Relaxed point defects in Tm2Si9B36C (Cm)

Each is one defect in a periodic cell, named by the atoms that it adds and removes. Nearby atoms may have rearranged, and its site needn't be the most stable one. Unless it was free, the lattice is the bulk crystal's, which may come from another functional.

Tm in place of one B atom (B71C2Si18Tm5, charge +1, atomic moments summing to 0.7 μB), loosely relaxed in r2SCAN:
96
Lattice="4.1016 5.0428 7.6877 -4.1016 5.0428 -7.6877 -8.3459 5.0428 7.6796" pbc="T T T"
Tm -2.446 5.166 -3.882
B -6.368 6.519 -3.867
B -3.781 7.138 -3.038
B -6.559 7.924 -2.869
B -5.367 6.643 -2.465
B -4.926 8.316 -2.291
Si -8.342 8.153 -1.909
Si -2.126 3.064 -1.836
Si -2.139 7.079 -1.828
Si -5.73 5.074 -1.288
B -4.254 9.189 -0.985
B -2.554 8.679 -0.675
Si -2.165 5.063 -0.551
Tm -6.232 7.589 -0.089
Tm -0.038 7.565 -0.019
Tm -0.074 2.443 0.178
B -4.832 10.093 0.428
Si -4.234 5.049 0.56
B -3.766 8.633 0.631
Si -10.416 10.129 0.561
B -2.069 9.186 0.961
Si -0.525 5.043 1.195
Si -6.769 10.107 1.204
B -3.505 10.095 1.58
Si -10.353 8.111 1.818
Si -4.126 3.1 1.885
Si -4.161 7.009 1.881
B -1.316 1.808 2.327
B -7.561 6.869 2.308
B -1.347 8.256 2.31
B -0.836 3.508 2.511
B -0.865 6.54 2.502
B -7.083 8.589 2.51
B -7.071 11.635 2.502
B 0.336 2.209 2.898
B -5.913 7.297 2.896
B 0.328 7.809 2.888
B -2.468 3.012 3.031
B -2.5 7.03 3.018
B -8.706 8.089 3.019
Si -3.531 10.115 3.518
B -6.809 5.949 3.69
B -0.626 9.034 3.698
B -8.532 6.532 3.789
B -2.336 8.602 3.795
B 0.175 3.735 3.98
B -1.584 4.183 4.015
B -1.614 5.873 4.018
B 0.16 6.313 3.97
B -6.078 8.807 3.974
B -7.845 9.253 4.017
B -7.838 10.961 4.016
B -6.054 11.408 3.958
C -5.175 10.107 4.333
C 1.058 5.049 4.353
B -5.906 7.156 4.672
B 0.318 7.949 4.674
B -5.888 13.066 4.657
B -2.493 7.175 4.812
B -8.712 7.945 4.815
B -8.701 12.274 4.82
B -7.519 6.646 5.202
B -1.31 8.478 5.211
B -0.874 6.784 5.392
B -7.085 8.343 5.393
B -7.076 11.876 5.379
Si -4.259 6.99 5.816
B -5 10.104 5.935
B 1.211 5.06 5.957
Si -7.875 5.063 6.446
B -0.161 5.953 6.717
B -6.375 9.194 6.681
B -6.367 11.012 6.69
B 1.539 6.481 7.008
B -4.649 8.662 6.97
B -4.646 11.554 6.971
Si -4.256 5.038 7.136
B 2.616 5.06 7.208
B -3.593 10.108 7.169
Tm -2.12 7.631 7.702
B -6.939 10.108 8.09
B 0.334 6.516 8.321
B -5.855 8.675 8.276
B -5.859 11.552 8.281
B -4.172 9.206 8.624
B -4.169 11.026 8.634
B 2.032 5.971 8.675
B -5.612 10.114 9.246
Si -6.232 7.12 9.522
B -3.445 8.313 10.003
B -1.798 7.885 10.576
B -4.599 7.085 10.715
Si -5.676 10.106 11.193
B -2.695 9.238 11.371
B -4.431 8.649 11.488
B -3.398 8.53 12.894

Tm in place of one B atom (B71C2Si18Tm5, charge -1, atomic moments summing to 0.7 μB), relaxed in r2SCAN:
96
Lattice="4.1016 5.0428 7.6877 -4.1016 5.0428 -7.6877 -8.3459 5.0428 7.6796" pbc="T T T"
Tm -3.909 5.118 -5.931
B -4.712 5.97 -3.902
B -6.4 6.535 -3.868
B -3.751 7.157 -3.075
B -6.554 7.941 -2.859
B -5.359 6.65 -2.46
B -4.924 8.344 -2.286
Si -2.107 3.12 -1.858
Si -2.159 6.999 -1.914
Si -8.314 8.102 -1.928
Si -5.725 5.062 -1.226
B -4.22 9.184 -0.979
B -2.515 8.646 -0.692
Si -2.11 5.081 -0.537
Tm -6.192 7.581 -0.085
Tm -0.013 2.682 0.049
Si -10.041 10.087 0.413
B -4.802 10.09 0.433
Si -4.176 5.049 0.568
B -3.746 8.63 0.635
B -2.077 9.172 0.968
Si -6.708 10.094 1.219
Si -0.536 5.051 1.269
B -3.506 10.089 1.589
Si -10.295 8.136 1.82
Si -4.125 3.112 1.904
Si -4.133 7.003 1.89
B -7.533 6.847 2.319
B -1.344 1.866 2.359
B -1.354 8.253 2.368
B -0.805 3.507 2.548
B -0.828 6.578 2.54
B -7.056 8.562 2.512
B -7.066 11.629 2.505
B -5.881 7.274 2.901
B 0.334 7.887 2.942
B -2.461 3.061 3.036
B -8.682 8.061 3.023
B -2.48 7.044 3.051
Si -3.538 10.101 3.528
B -6.778 5.929 3.7
B -8.497 6.509 3.798
B -2.334 8.607 3.843
B -0.623 9.195 3.8
B 0.177 3.76 4.004
B -1.572 4.208 4.031
B -1.586 5.891 4.043
B 0.193 6.372 4.002
B -6.057 8.788 3.977
B -7.814 9.24 4.009
B -7.825 10.939 4.005
B -6.053 11.399 3.958
C -5.167 10.1 4.339
C 1.076 5.09 4.382
B -5.871 7.135 4.673
B 0.334 8.01 4.72
B -5.878 13.054 4.658
B -2.464 7.191 4.837
B -8.682 7.931 4.811
B -8.689 12.249 4.81
B -7.489 6.622 5.211
B -1.297 8.495 5.256
B -0.845 6.811 5.417
B -7.051 8.326 5.384
B -7.062 11.858 5.367
Si -4.215 7.008 5.805
B -4.983 10.096 5.943
B 1.258 5.07 5.976
Si -7.783 5.053 6.515
B -0.128 5.968 6.733
B -6.342 9.186 6.686
B -6.344 11.001 6.694
Si -4.001 5.016 7.014
B 1.577 6.515 7.022
B -4.623 8.657 6.982
B -4.632 11.543 6.989
B 2.649 5.072 7.244
B -3.581 10.102 7.192
Tm -8.411 12.47 7.55
Tm -2.111 7.624 7.737
B -6.922 10.095 8.1
B 0.345 6.523 8.337
B -5.834 8.638 8.286
B -5.857 11.548 8.3
B -4.163 9.193 8.635
B -4.158 11.012 8.648
B 2.01 5.997 8.68
B -5.602 10.094 9.255
Si -6.207 7.006 9.464
B -3.438 8.298 10.015
B -1.789 7.879 10.581
B -4.606 7.07 10.7
Si -5.663 10.091 11.203
B -2.682 9.221 11.383
B -4.419 8.63 11.492
B -3.393 8.516 12.9

Tm in place of one C atom (B72CSi18Tm5, charge +1), loosely relaxed in r2SCAN:
96
Lattice="4.1016 5.0428 7.6877 -4.1016 5.0428 -7.6877 -8.3459 5.0428 7.6796" pbc="T T T"
B -4.58 5.926 -3.956
B -6.269 6.55 -3.837
B -3.7 7.149 -2.989
B -6.516 7.948 -2.84
B -5.294 6.641 -2.435
B -4.889 8.333 -2.258
Si -8.333 8.12 -1.939
Si -2.092 3.094 -1.842
Si -2.096 6.977 -1.838
Si -5.65 5.037 -1.201
B -4.191 9.171 -0.944
B -2.492 8.627 -0.646
Si -2.09 5.036 -0.523
Tm -6.201 7.543 0.038
B -4.775 10.079 0.417
Si -10.467 10.09 0.549
Si -4.135 5.039 0.594
B -3.701 8.628 0.688
B -1.982 9.164 0.996
Si -7.112 10.088 1.036
Si -0.497 5.04 1.21
B -3.318 10.076 1.664
Si -10.363 8.116 1.832
Si -4.12 3.105 1.919
Si -4.113 6.979 1.921
B -7.613 6.792 2.286
B -1.27 1.809 2.354
B -1.263 8.269 2.36
B -7.179 8.48 2.436
B -0.805 3.525 2.542
B -0.798 6.555 2.538
Tm -5.377 10.139 2.789
B 0.373 2.247 2.917
B -5.948 7.195 2.859
B 0.379 7.839 2.916
B -8.747 8.051 3.009
B -2.441 3.029 3.059
B -2.438 7.043 3.065
B -6.863 5.886 3.663
B -0.476 9.199 3.727
B -8.558 6.506 3.778
B -2.171 8.567 3.86
Si -3.287 10.073 3.927
B 0.2 3.745 4.015
B -1.554 4.196 4.046
B 0.211 6.337 4.004
B -6.17 8.503 3.96
B -7.79 9.23 3.977
B -7.789 10.945 3.988
B -6.177 11.695 4.009
B -1.554 5.879 4.052
C 1.086 5.044 4.386
B -5.931 7.007 4.655
B 0.405 7.973 4.693
B -8.699 7.934 4.801
B -8.715 12.238 4.806
B -2.414 7.17 4.852
B -7.556 6.582 5.188
B -1.187 8.481 5.26
B -0.792 6.789 5.429
B -7.058 8.264 5.367
B -7.09 11.923 5.386
Si -4.232 7.004 5.754
B -4.825 10.093 5.836
B 1.277 5.036 5.994
Si -7.903 5.049 6.458
B -6.295 9.181 6.578
B -6.302 10.995 6.594
B -0.09 5.943 6.753
B -4.607 8.64 6.931
B -4.605 11.533 6.934
Si -4.396 5.041 6.971
B 1.608 6.491 7.048
B 2.648 5.045 7.23
B -3.546 10.089 7.181
Tm -8.331 7.581 7.671
Tm -2.121 7.566 7.709
Tm -8.338 12.584 7.675
B -6.909 10.086 8.002
B -5.858 8.636 8.229
B -5.86 11.546 8.228
B 0.399 6.491 8.383
B -4.188 9.19 8.605
B -4.188 10.993 8.609
B 2.118 5.961 8.694
B -5.63 10.095 9.196
Si -6.258 7.027 9.528
B -3.506 8.341 9.977
B -3.097 6.654 10.112
B -1.847 7.932 10.563
B -4.653 7.084 10.709
Si -5.697 10.089 11.15
B -2.761 9.251 11.347
B -4.475 8.631 11.476
B -1.847 8.145 12.362
B -3.474 8.559 12.888

Tm in place of one C atom (B72CSi18Tm5, charge +3, atomic moments summing to 1.7 μB), loosely relaxed in r2SCAN:
96
Lattice="4.1016 5.0428 7.6877 -4.1016 5.0428 -7.6877 -8.3459 5.0428 7.6796" pbc="T T T"
B -4.585 5.925 -3.956
B -6.279 6.557 -3.829
B -3.694 7.15 -2.991
B -6.504 7.957 -2.836
B -5.286 6.645 -2.438
B -4.879 8.335 -2.259
Si -8.316 8.121 -1.933
Si -2.097 3.094 -1.841
Si -2.094 6.982 -1.832
Si -5.632 5.037 -1.208
B -4.188 9.172 -0.947
B -2.496 8.63 -0.635
Si -2.086 5.033 -0.527
Tm -0.005 2.53 0.028
Tm -6.181 7.523 -0.023
Tm -0.017 7.554 0.027
B -4.806 10.086 0.383
Si -4.117 5.051 0.582
Si -10.479 10.096 0.559
B -3.717 8.639 0.706
B -1.985 9.171 1.002
Si -7.132 10.083 0.992
Si -0.493 5.044 1.212
B -3.3 10.091 1.685
Si -10.37 8.121 1.832
Si -4.11 3.117 1.915
Si -4.104 6.979 1.926
B -7.615 6.795 2.286
B -1.279 1.808 2.361
B -1.271 8.278 2.368
B -7.206 8.49 2.431
B -0.806 3.528 2.544
B -0.8 6.561 2.54
Tm -5.365 10.084 2.721
B -5.943 7.185 2.84
B 0.369 2.246 2.917
B 0.374 7.845 2.916
B -8.765 8.044 3.013
B -2.441 3.037 3.065
B -2.439 7.045 3.071
B -6.859 5.89 3.66
B -0.48 9.206 3.728
B -8.557 6.501 3.78
B -6.255 8.469 3.94
B -2.187 8.574 3.867
B -6.247 11.711 3.939
B 0.207 3.747 4.012
B -1.549 4.202 4.048
B 0.218 6.341 4.001
B -7.831 9.228 3.989
Si -3.303 10.089 4.022
B -7.831 10.942 3.994
B -1.551 5.881 4.052
C 1.09 5.047 4.386
B -5.91 7.004 4.652
B 0.407 7.98 4.69
B -8.708 7.918 4.816
B -8.711 12.251 4.82
B -2.408 7.169 4.853
B -7.549 6.58 5.188
B -1.184 8.482 5.257
B -0.787 6.794 5.424
B -7.062 8.273 5.378
B -7.073 11.898 5.377
Si -4.218 6.998 5.756
B -4.781 10.081 5.905
B 1.278 5.039 5.993
Si -7.894 5.043 6.458
B -6.273 9.179 6.577
B -6.274 10.984 6.586
B -0.087 5.949 6.748
Si -4.453 5.039 6.943
B -4.59 8.628 6.948
B -4.589 11.533 6.945
B 1.605 6.496 7.053
B 2.648 5.044 7.232
B -3.525 10.084 7.203
Tm -2.096 7.588 7.657
B -6.901 10.083 7.997
B -5.852 8.63 8.232
B -5.851 11.546 8.229
B 0.389 6.498 8.392
B -4.182 9.184 8.614
B -4.182 10.991 8.617
B 2.119 5.965 8.698
B -5.629 10.09 9.197
Si -6.265 7.018 9.533
B -3.505 8.334 9.977
B -3.099 6.64 10.114
B -1.837 7.951 10.531
B -4.661 7.082 10.709
Si -5.694 10.085 11.157
B -2.752 9.245 11.345
B -4.466 8.629 11.48
B -1.808 8.131 12.341
B -3.447 8.547 12.884

Tm in place of one C atom (B72CSi18Tm5, charge +5), loosely relaxed in r2SCAN:
96
Lattice="4.1016 5.0428 7.6877 -4.1016 5.0428 -7.6877 -8.3459 5.0428 7.6796" pbc="T T T"
B -4.596 5.963 -3.96
B -6.258 6.627 -3.826
B -3.679 7.178 -2.994
B -6.487 8.007 -2.827
B -5.272 6.686 -2.44
B -4.867 8.373 -2.261
Si -2.131 3.131 -1.852
Si -2.068 6.992 -1.852
Si -8.304 8.126 -1.925
Si -5.645 5.075 -1.225
B -4.184 9.216 -0.96
B -2.499 8.659 -0.642
Si -2.06 5.06 -0.533
Tm -6.201 7.543 -0.11
Tm -0.037 7.554 0.024
Tm -0.017 2.526 0.075
B -4.817 10.136 0.367
Si -4.12 5.063 0.551
Si -10.489 10.077 0.58
B -3.72 8.69 0.697
B -1.995 9.221 0.996
Si -7.091 10.125 0.986
Si -0.499 5.065 1.223
B -3.298 10.198 1.65
Si -10.406 8.122 1.843
Si -4.081 3.161 1.911
Si -4.104 6.964 1.89
B -7.65 6.746 2.303
B -1.275 1.849 2.358
B -1.314 8.324 2.355
B -7.314 8.455 2.398
B -7.048 11.603 2.446
B -0.794 3.563 2.548
B -0.826 6.602 2.53
Tm -5.288 9.588 2.619
B -5.947 7.112 2.84
B 0.386 2.269 2.921
B 0.328 7.892 2.908
B -8.815 7.986 3.034
B -8.674 12.054 3.013
B -2.43 3.094 3.063
B -2.471 7.076 3.055
B -6.863 5.85 3.674
B -0.544 9.259 3.706
B -8.562 6.457 3.802
B -2.304 8.63 3.839
B -6.473 8.275 3.944
B -6.054 11.607 3.898
B 0.21 3.783 4.01
B -1.566 5.924 4.043
B 0.2 6.386 3.988
B -7.862 9.201 3.989
Si -3.413 10.307 4.033
B -7.732 10.899 4.004
B -1.543 4.248 4.05
C 1.087 5.088 4.373
B -5.854 13.111 4.632
B -5.894 6.947 4.687
B 0.355 8.043 4.681
B -2.449 7.203 4.835
B -8.744 7.88 4.833
B -8.642 12.207 4.82
B -7.572 6.537 5.21
B -1.26 8.532 5.227
B -6.99 11.842 5.349
B -0.817 6.844 5.405
B -7.096 8.253 5.431
Si -4.212 6.988 5.776
B 1.273 5.079 5.982
B -4.825 10.074 6.009
Si -7.88 5.007 6.467
B -6.282 9.166 6.609
B -6.272 10.974 6.623
B -0.102 5.999 6.731
Si -4.458 5.036 6.985
B 1.608 6.533 7.025
B -4.593 8.607 6.966
B -4.595 11.534 6.981
B 2.651 5.068 7.218
B -3.526 10.077 7.221
Tm -2.04 7.659 7.67
B -6.908 10.069 8.029
B -5.85 8.601 8.257
B -5.861 11.531 8.272
B 0.395 6.572 8.362
B -4.167 9.147 8.631
B -4.186 10.962 8.638
B 2.124 6.016 8.678
B -5.624 10.057 9.209
Si -6.232 6.985 9.556
B -3.449 8.283 9.98
B -1.777 7.939 10.525
Si -5.688 10.024 11.172
B -2.719 9.198 11.352
B -4.412 8.565 11.478
B -3.39 8.495 12.883

Tm in place of one C atom (B72CSi18Tm5, charge +2, atomic moments summing to 0.9 μB), loosely relaxed in r2SCAN:
96
Lattice="4.1016 5.0428 7.6877 -4.1016 5.0428 -7.6877 -8.3459 5.0428 7.6796" pbc="T T T"
B -4.583 5.92 -3.957
B -6.28 6.547 -3.829
B -3.697 7.146 -2.993
B -6.511 7.949 -2.838
B -5.289 6.64 -2.437
B -4.884 8.33 -2.261
Si -8.331 8.124 -1.941
Si -2.095 3.09 -1.836
Si -2.094 6.977 -1.839
Si -5.641 5.039 -1.202
B -4.19 9.168 -0.947
B -2.492 8.623 -0.644
Si -2.089 5.031 -0.525
Tm -0.003 2.527 0.022
Tm -6.191 7.547 -0.011
Tm -0.004 7.544 -0.001
B -4.788 10.071 0.407
Si -4.127 5.039 0.591
Si -10.467 10.095 0.554
B -3.701 8.619 0.687
B -1.983 9.158 0.997
Si -7.099 10.113 1.027
Si -0.495 5.04 1.21
B -3.32 10.062 1.671
Si -10.367 8.123 1.834
Si -4.121 3.104 1.921
Si -4.102 6.971 1.915
B -7.61 6.801 2.281
B -1.279 1.802 2.36
B -1.259 8.266 2.359
B -7.19 8.498 2.432
B -0.808 3.522 2.542
B -0.793 6.552 2.539
B -5.94 7.183 2.84
Tm -5.38 10.119 2.766
B 0.369 2.243 2.914
B 0.382 7.837 2.918
B -8.755 8.053 3.008
B -2.445 3.027 3.063
B -2.432 7.036 3.064
B -6.861 5.894 3.661
B -0.472 9.197 3.728
B -8.558 6.51 3.774
B -6.249 8.466 3.941
B -2.163 8.558 3.857
B 0.204 3.743 4.011
B -1.551 4.194 4.046
B 0.216 6.335 4.003
B -7.824 9.237 3.985
Si -3.276 10.053 3.967
B -7.799 10.953 3.992
B -6.18 11.691 3.99
B -1.55 5.875 4.052
C 1.088 5.042 4.387
B -5.91 7.004 4.653
B 0.408 7.971 4.694
B -2.408 7.166 4.85
B -8.707 7.926 4.811
B -8.714 12.248 4.809
B -7.552 6.587 5.186
B -1.182 8.478 5.259
B -0.789 6.787 5.428
B -7.065 8.28 5.376
B -7.083 11.928 5.383
Si -4.219 7.003 5.757
B -4.807 10.106 5.869
B 1.276 5.033 5.994
Si -7.901 5.053 6.459
B -6.283 9.194 6.573
B -6.296 11.006 6.597
B -0.091 5.941 6.753
B -4.6 8.646 6.935
B -4.602 11.543 6.941
Si -4.414 5.041 6.968
B 1.602 6.488 7.055
B 2.646 5.044 7.233
B -3.539 10.092 7.188
Tm -2.107 7.591 7.692
B -6.907 10.09 8
B -5.856 8.638 8.225
B -5.859 11.552 8.234
B 0.385 6.483 8.393
B -4.188 9.193 8.609
B -4.185 10.998 8.61
B 2.11 5.953 8.702
B -5.632 10.099 9.196
Si -6.257 7.024 9.528
B -3.508 8.343 9.977
B -3.096 6.659 10.116
B -1.848 7.937 10.557
B -4.656 7.087 10.711
Si -5.696 10.091 11.153
B -2.758 9.254 11.342
B -4.472 8.637 11.479
B -1.843 8.142 12.354
B -3.467 8.563 12.886

Tm in place of one C atom (B72CSi18Tm5, charge +4, atomic moments summing to 0.8 μB), loosely relaxed in r2SCAN:
96
Lattice="4.1016 5.0428 7.6877 -4.1016 5.0428 -7.6877 -8.3459 5.0428 7.6796" pbc="T T T"
B -4.669 5.928 -4.022
B -6.419 6.538 -3.915
B -3.752 7.128 -3.031
B -6.561 7.968 -2.876
B -5.376 6.636 -2.505
B -4.937 8.338 -2.304
Si -2.129 3.109 -1.901
Si -2.106 6.987 -1.896
Si -8.337 8.148 -1.907
Si -5.581 5.056 -1.117
B -4.236 9.181 -0.994
B -2.513 8.637 -0.712
Si -2.048 5.048 -0.581
Tm -6.285 7.619 -0.024
B -4.802 10.115 0.397
Si -4.032 5.056 0.599
B -3.726 8.649 0.627
Si -10.449 10.093 0.553
B -1.992 9.19 0.918
Si -0.513 5.052 1.2
Si -6.854 10.095 1.163
B -3.331 10.159 1.393
Si -4.136 3.123 1.871
Si -4.141 6.985 1.87
Si -10.38 8.135 1.851
B -1.329 1.805 2.302
B -7.589 6.823 2.31
B -1.327 8.313 2.311
B -0.856 3.521 2.504
B -0.862 6.593 2.496
B -7.121 8.53 2.492
B -7.081 11.639 2.469
B 0.323 2.236 2.884
B -5.933 7.203 2.882
B 0.317 7.87 2.882
B -2.498 3.044 3.022
B -2.507 7.064 3.037
B -8.746 8.065 3.017
Tm -4.716 9.702 3.007
B -6.838 5.893 3.684
B -0.571 9.225 3.661
B -8.544 6.511 3.79
B -2.346 8.616 3.804
B -6.114 11.588 3.887
B 0.155 3.749 3.971
B -1.598 4.206 4.007
B -1.605 5.897 4.012
B 0.162 6.361 3.958
B -6.273 8.526 3.974
B -7.844 9.231 4.016
B -7.785 10.928 4.002
C 1.041 5.057 4.334
B 0.333 8.024 4.648
B -5.873 13.113 4.636
B -5.906 7.03 4.69
B -2.475 7.17 4.824
B -8.719 7.927 4.813
Si -3.1 10.128 4.838
B -8.67 12.226 4.811
B -7.542 6.593 5.199
B -1.29 8.517 5.198
B -7.012 11.852 5.345
B -0.851 6.813 5.379
B -7.075 8.289 5.407
Si -4.241 6.949 5.811
B 1.231 5.05 5.935
B -4.798 10.053 6.009
Si -7.863 5.031 6.431
B -6.278 9.165 6.63
B -6.264 10.981 6.622
B -0.132 5.975 6.689
B 1.591 6.518 6.953
B -4.604 8.599 7.026
B -4.595 11.539 7.008
Si -4.296 5.015 7.123
B 2.646 5.051 7.145
B -3.53 10.076 7.28
Tm -8.343 12.59 7.645
Tm -2.171 7.546 7.684
Tm -8.339 7.574 7.677
B -6.9 10.085 8.034
B 0.388 6.57 8.273
B -5.858 8.623 8.288
B -5.855 11.548 8.273
B 2.12 6.004 8.593
B -4.175 9.164 8.669
B -4.173 11.003 8.669
B -5.618 10.089 9.236
Si -6.26 6.998 9.558
B -3.472 8.303 10
B -1.811 7.94 10.535
B -4.611 7.046 10.708
Si -5.689 10.075 11.18
B -2.72 9.231 11.359
B -4.437 8.605 11.491
B -3.398 8.508 12.879

Si in place of one Tm atom (B72C2Si19Tm3, charge -1), loosely relaxed in r2SCAN:
96
Lattice="4.1016 5.0428 7.6877 -4.1016 5.0428 -7.6877 -8.3459 5.0428 7.6796" pbc="T T T"
B -4.662 5.923 -3.981
B -6.381 6.512 -3.873
B -3.756 7.132 -3.001
B -6.557 7.929 -2.853
B -5.369 6.625 -2.469
B -4.936 8.317 -2.28
Si -2.121 6.983 -1.855
Si -8.33 8.148 -1.873
Si -2.076 3.067 -1.817
Si -5.718 5.04 -1.235
B -4.24 9.166 -0.973
B -2.528 8.639 -0.68
Si -2.126 5.04 -0.555
Tm -6.2 7.568 -0.012
Tm -0.062 7.597 0.029
B -4.814 10.082 0.429
Si -4.179 5.049 0.565
B -3.75 8.621 0.633
Si -10.407 10.077 0.568
B -2.057 9.182 0.968
Si -0.536 4.968 1.177
Si -6.753 10.091 1.218
B -3.488 10.086 1.578
Si -4.12 3.093 1.89
Si -4.124 7.003 1.893
Si -10.343 8.14 1.874
B -1.327 1.792 2.328
B -7.533 6.852 2.323
B -1.308 8.277 2.338
B -0.84 3.513 2.54
B -0.816 6.557 2.509
B -7.056 8.568 2.522
B -7.062 11.625 2.518
B 0.326 2.231 2.924
B -5.878 7.276 2.906
B 0.347 7.859 2.907
B -2.459 3.022 3.037
B -2.455 7.045 3.032
B -8.684 8.072 3.021
Si -3.525 10.086 3.517
B -6.773 5.93 3.695
B -0.546 9.21 3.704
B -8.504 6.516 3.796
B -2.288 8.613 3.814
B 0.165 3.735 3.995
B -1.584 4.188 4.034
B -1.579 5.882 4.026
B 0.19 6.347 3.976
B -6.045 8.792 3.982
B -7.819 9.248 4.017
B -7.822 10.948 4.021
B -6.049 11.405 3.972
C -5.157 10.099 4.347
C 1.069 5.042 4.36
B -5.863 7.13 4.678
B 0.382 8.005 4.679
B -5.879 13.057 4.673
B -2.447 7.191 4.821
B -8.692 7.938 4.799
B -8.69 12.259 4.821
B -7.486 6.622 5.201
B -1.252 8.497 5.211
B -0.823 6.808 5.39
B -7.056 8.316 5.374
B -7.066 11.872 5.385
Si -4.214 6.977 5.821
B -4.965 10.099 5.942
B 1.234 5.037 5.971
Si -7.878 5.105 6.509
B -0.126 5.944 6.719
B -6.317 9.205 6.69
B -6.347 11.017 6.703
B 1.586 6.484 7.009
B -4.614 8.641 6.985
B -4.634 11.543 6.995
Si -4.256 5.039 7.162
B 2.617 5.039 7.213
B -3.578 10.093 7.191
Si -7.84 7.866 7.474
Tm -2.061 7.556 7.695
B -6.913 10.113 8.103
B 0.373 6.504 8.319
B -5.836 8.638 8.298
B -5.85 11.561 8.312
B -4.149 9.183 8.639
B -4.157 11.006 8.65
B 2.063 5.966 8.675
B -5.601 10.093 9.261
Si -6.307 6.987 9.558
B -3.431 8.294 10.018
B -1.781 7.873 10.589
B -4.598 7.077 10.708
Si -5.658 10.089 11.206
B -2.677 9.221 11.387
B -4.41 8.632 11.498
B -3.394 8.533 12.914

Si in place of one B atom (B71C2Si19Tm4, charge +1), loosely relaxed in r2SCAN:
96
Lattice="4.1016 5.0428 7.6877 -4.1016 5.0428 -7.6877 -8.3459 5.0428 7.6796" pbc="T T T"
Si -4.549 5.801 -4.03
B -6.432 6.555 -3.88
B -3.705 7.233 -2.967
B -6.567 7.956 -2.859
B -5.394 6.675 -2.431
B -4.931 8.35 -2.28
Si -2.106 3.084 -1.889
Si -2.074 7.003 -1.851
Si -8.335 8.149 -1.873
Si -5.718 5.038 -1.238
B -4.226 9.182 -0.971
B -2.507 8.644 -0.681
Si -2.134 5.033 -0.569
Tm -6.245 7.562 0.041
B -4.798 10.086 0.434
Si -4.181 5.055 0.555
B -3.731 8.624 0.633
Si -10.427 10.097 0.579
B -2.033 9.174 0.961
Si -0.533 5.041 1.175
Si -6.745 10.088 1.222
B -3.467 10.092 1.577
Si -4.133 3.107 1.867
Si -4.126 6.997 1.885
Si -10.344 8.118 1.871
B -1.353 1.89 2.269
B -7.542 6.846 2.322
B -1.316 8.215 2.309
B -0.844 3.556 2.506
B -0.847 6.517 2.505
B -7.059 8.561 2.519
B -7.047 11.619 2.515
B 0.397 2.361 2.868
B -5.884 7.27 2.893
B 0.36 7.75 2.885
B -2.483 3.06 3.026
B -2.478 7.015 3.028
B -8.689 8.074 3.024
Si -3.522 10.077 3.513
B -6.774 5.922 3.689
B -0.54 8.972 3.684
B -8.504 6.512 3.793
B -2.295 8.582 3.803
B 0.179 3.772 3.986
B -1.592 4.199 4.027
B -1.599 5.871 4.029
B 0.179 6.301 3.972
B -6.045 8.783 3.973
B -7.806 9.241 4.014
B -7.805 10.934 4.018
B -6.029 11.396 3.963
C -5.146 10.089 4.337
C 1.078 5.042 4.358
B -5.864 7.128 4.664
B 0.366 7.91 4.675
B -5.862 13.052 4.66
B -2.465 7.167 4.824
B -8.67 7.93 4.812
B -8.669 12.246 4.812
B -7.481 6.626 5.192
B -1.266 8.462 5.214
B -0.844 6.77 5.396
B -7.042 8.322 5.378
B -7.048 11.858 5.377
Si -4.229 6.975 5.819
B -4.976 10.087 5.941
B 1.243 5.041 5.963
Si -7.84 5.044 6.439
B -0.129 5.943 6.719
B -6.342 9.178 6.684
B -6.342 10.998 6.695
B 1.584 6.49 6.994
B -4.629 8.64 6.981
B -4.63 11.535 6.986
Si -4.243 5.044 7.152
B 2.645 5.05 7.197
B -3.581 10.089 7.181
Tm -8.325 7.577 7.623
Tm -2.145 7.565 7.71
Tm -8.314 12.616 7.668
B -6.921 10.087 8.092
B 0.367 6.514 8.316
B -5.847 8.634 8.289
B -5.849 11.551 8.298
B 2.06 5.972 8.641
B -4.158 9.18 8.634
B -4.159 11.001 8.644
B -5.601 10.09 9.252
Si -6.218 7.038 9.55
B -3.426 8.288 10.011
B -1.774 7.87 10.581
B -4.579 7.058 10.714
Si -5.649 10.084 11.195
B -2.667 9.216 11.373
B -4.407 8.623 11.488
B -3.379 8.507 12.886
